Relaxed structures: Fm-3m ScSe(100) on Pm-3m VIr3(100)

1 cell of ScSe(100) on 1 of VIr3(100), with [01-1] along [010]; the film is strained by −1.5% and −1.5% in the plane and +0.6% along its normal. The learned potential PET-MAD placed the film on the substrate, for up to three pairs of terminations. DFT then relaxed up to 6 Å on each side of the interface, with the rest of the substrate held and the rest of the film rigid, and the same atoms of each slab alone.

The interface (12 Ir, 5 Sc, 5 Se and 4 V atoms), relaxed in r2SCAN+rVV10:
26
Lattice="3.7997 0 0 0 3.7997 0 0 0 40.32" pbc="T T F"
Ir 0.002 1.901 6.671
Ir 1.906 3.799 6.672
V 0.005 0 8.39
Ir 1.898 1.899 8.455
Ir 1.899 0.001 10.379
Ir 0 1.9 10.379
V 0 0 12.255
Ir 1.9 1.9 12.255
Ir 1.9 0 14.155
Ir 0 1.9 14.155
V 0.001 0 16.025
Ir 1.9 1.9 16.045
Ir 1.9 0 17.964
Ir 0 1.9 17.964
Ir 1.9 1.9 19.769
V 0 0 19.893
Sc 1.899 1.902 22.2
Se 3.799 0.002 22.669
Se 1.899 1.903 25.283
Sc 3.799 0.003 25.435
Se 3.799 0.004 28.08
Sc 1.899 1.904 28.08
Se 1.896 1.893 30.733
Sc 3.798 3.792 30.903
Sc 1.897 1.893 33.307
Se 3.796 3.793 33.7

The strained slab of Fm-3m ScSe(100) alone (5 Sc and 5 Se atoms), relaxed in r2SCAN+rVV10:
10
Lattice="3.7997 0 0 0 3.7997 0 0 0 25.6" pbc="T T F"
Se 3.798 0.006 7.115
Sc 1.898 1.906 7.604
Sc 0 0.007 9.938
Se 1.9 1.907 10.16
Se 0.002 0.011 12.803
Sc 1.901 1.911 12.803
Se 1.899 1.9 15.456
Sc 0.001 0 15.626
Sc 1.899 1.9 18.03
Se 3.799 0 18.423

The interface (12 Ir, 5 Sc, 5 Se and 4 V atoms), relaxed in r2SCAN+rVV10:
26
Lattice="3.7997 0 0 0 3.7997 0 0 0 40.96" pbc="T T F"
Ir 1.901 1.896 6.771
V 0.007 3.798 6.881
Ir 0.001 1.897 8.644
Ir 1.9 3.798 8.644
Ir 1.898 1.898 10.566
V 0.003 3.798 10.649
Ir 1.9 0 12.478
Ir 0 1.9 12.478
V 0 0 14.378
Ir 1.9 1.9 14.378
Ir 1.9 0 16.253
Ir 3.799 1.9 16.253
Ir 1.899 1.9 18.198
V 3.797 3.798 18.175
Ir 3.798 1.898 19.98
Ir 1.898 3.799 19.98
Sc 3.789 3.792 22.071
Se 1.887 1.891 23.136
Sc 1.878 1.886 25.752
Se 3.778 3.786 25.836
Se 1.878 1.887 28.553
Sc 3.778 3.787 28.553
Se 3.775 3.777 31.206
Sc 1.877 1.876 31.376
Sc 3.776 3.776 33.78
Se 1.876 1.876 34.172
